Relaxed surfaces of NTi3C2 (P-3m1)

Miller indices refer to the conventional cell with roughly a = 3.0 Å, c = 7.4 Å. A slab's termination, or an adsorbate's site, needn't be the most stable one. Unless it was free, the lattice is the bulk crystal's, which may come from another functional.

A (01-12) slab (8 C, 4 N and 12 Ti atoms), relaxed in RPBE:
24
Lattice="3.0611 0 0 0 9.195 0 0 0 21.2283" pbc="T T F"
C 1.531 1.503 7.345
C 1.531 4.614 7.294
Ti 0 3.072 7.436
N 1.531 7.674 7.376
Ti 0 0.006 7.515
Ti 0 6.132 7.458
N 0 0 9.51
C 0 3.051 9.515
Ti 1.531 4.597 9.546
C 0 6.144 9.509
Ti 1.531 1.572 9.555
Ti 1.531 7.624 9.562
N 1.531 1.529 11.719
Ti 0 3.1 11.666
C 1.531 4.58 11.719
Ti 0 6.126 11.682
C 1.531 7.672 11.713
Ti 0 9.151 11.673
Ti 1.531 1.523 13.713
Ti 1.531 4.592 13.77
Ti 1.531 7.651 13.792
C 0 0.026 13.884
N 0 3.049 13.852
C 0 6.11 13.934

A (01-12) slab with H added as an adsorbate (16 C, 1 H, 8 N and 24 Ti atoms), relaxed in RPBE with the first 24 atoms held:
49
Lattice="6.1223 0 0 0 9.195 0 0 0 21.2283" pbc="T T F"
C 1.531 4.614 6.044
C 4.592 4.614 6.044
C 1.531 1.503 6.095
C 4.592 1.503 6.095
N 1.531 7.674 6.126
N 4.592 7.674 6.126
Ti 0 3.072 6.186
Ti 3.061 3.072 6.186
Ti 0 6.132 6.208
Ti 3.061 6.132 6.208
Ti 0 0.006 6.265
Ti 3.061 0.006 6.265
N 0 0 8.26
N 3.061 0 8.26
Ti 1.531 1.572 8.305
Ti 4.592 1.572 8.305
C 0 3.051 8.265
C 3.061 3.051 8.265
Ti 1.531 4.597 8.296
Ti 4.592 4.597 8.296
C 0 6.144 8.259
C 3.061 6.144 8.259
Ti 1.531 7.624 8.312
Ti 4.592 7.624 8.312
Ti 0 3.092 10.412
Ti 3.061 3.086 10.402
Ti 0 6.134 10.437
Ti 3.061 6.128 10.431
Ti 0 9.157 10.413
Ti 3.061 9.165 10.4
N 1.529 1.529 10.465
N 4.593 1.529 10.465
C 1.528 4.581 10.476
C 4.595 4.581 10.476
C 1.529 7.671 10.466
C 4.593 7.671 10.466
Ti 1.523 1.519 12.455
Ti 4.6 1.519 12.455
Ti 1.567 4.552 12.505
Ti 4.556 4.552 12.505
Ti 1.562 7.685 12.521
Ti 4.56 7.685 12.521
C 0 0.027 12.629
C 3.061 0.016 12.637
N 0 3.029 12.594
N 3.061 3.048 12.615
C 3.061 6.098 12.673
C 0 6.083 12.762
H 0 6.416 13.84
